Relaxed structures: HfVGa

The outermost plane of Ga on both faces of a (100) film of HfVGa was replaced by Al, Si or In. The film has 15 atoms in its cell. They relaxed, at the in-plane lattice that an earlier step gave it.

A (100) film of HfVGa, about 9 Å thick (on the ordered crystal's own axes), relaxed in PBEsol:
15
Lattice="3.6783 0 0 0 7.2507 0 0 0 20.3567" pbc="T T F"
Ga 1.839 5.438 6.414
Hf 1.839 2.434 6.563
V 0 0.03 6.719
Hf 0 4.66 8.283
V 1.839 0.032 8.369
Ga 0 1.882 8.402
V 0 0.001 10.178
Hf 1.839 2.646 10.178
Ga 1.839 5.41 10.178
V 1.839 0.032 11.987
Ga 0 1.882 11.954
Hf 0 4.66 12.074
V 0 0.03 13.638
Hf 1.839 2.434 13.793
Ga 1.839 5.438 13.943

A (100) film of HfVGa, about 9 Å thick (on the ordered crystal's own axes), with Al for the outermost Ga, relaxed in PBEsol:
15
Lattice="3.6783 0 0 0 7.2507 0 0 0 20.529" pbc="T T F"
Al 1.839 5.461 6.36
Hf 1.839 2.338 6.623
V 0 0.027 6.865
Hf 0 4.692 8.323
V 1.839 0.039 8.484
Ga 0 1.907 8.501
V 0 0.007 10.264
Hf 1.839 2.674 10.264
Ga 1.839 5.399 10.264
V 1.839 0.039 12.045
Ga 0 1.907 12.028
Hf 0 4.692 12.206
V 0 0.027 13.664
Hf 1.839 2.338 13.906
Al 1.839 5.461 14.169

A (100) film of HfVGa, about 9 Å thick (on the ordered crystal's own axes), with Si for the outermost Ga, spin-polarized, relaxed in PBEsol:
15
Lattice="3.6783 0 0 0 7.2507 0 0 0 20.529" pbc="T T F"
Si 1.839 5.492 6.626
Hf 1.839 2.605 6.705
V 0 7.185 6.749
Hf 0 4.641 8.382
V 1.839 0.006 8.458
Ga 0 1.836 8.454
Hf 1.839 2.604 10.264
Ga 1.839 5.393 10.264
V 0 7.234 10.264
V 1.839 0.006 12.071
Ga 0 1.836 12.075
Hf 0 4.641 12.147
Hf 1.839 2.605 13.824
V 0 7.185 13.78
Si 1.839 5.492 13.903

A (100) film of HfVGa, about 9 Å thick (on the ordered crystal's own axes), with In for the outermost Ga, relaxed in PBEsol:
15
Lattice="3.6783 0 0 0 7.2507 0 0 0 20.529" pbc="T T F"
In 1.839 5.392 6.05
Hf 1.839 2.229 6.575
V 0 0.037 6.905
Hf 0 4.741 8.334
V 1.839 0.067 8.515
Ga 0 1.947 8.5
V 0 0.033 10.264
Hf 1.839 2.725 10.264
Ga 1.839 5.422 10.264
V 1.839 0.067 12.014
Ga 0 1.947 12.029
Hf 0 4.741 12.195
V 0 0.037 13.624
Hf 1.839 2.229 13.954
In 1.839 5.392 14.479
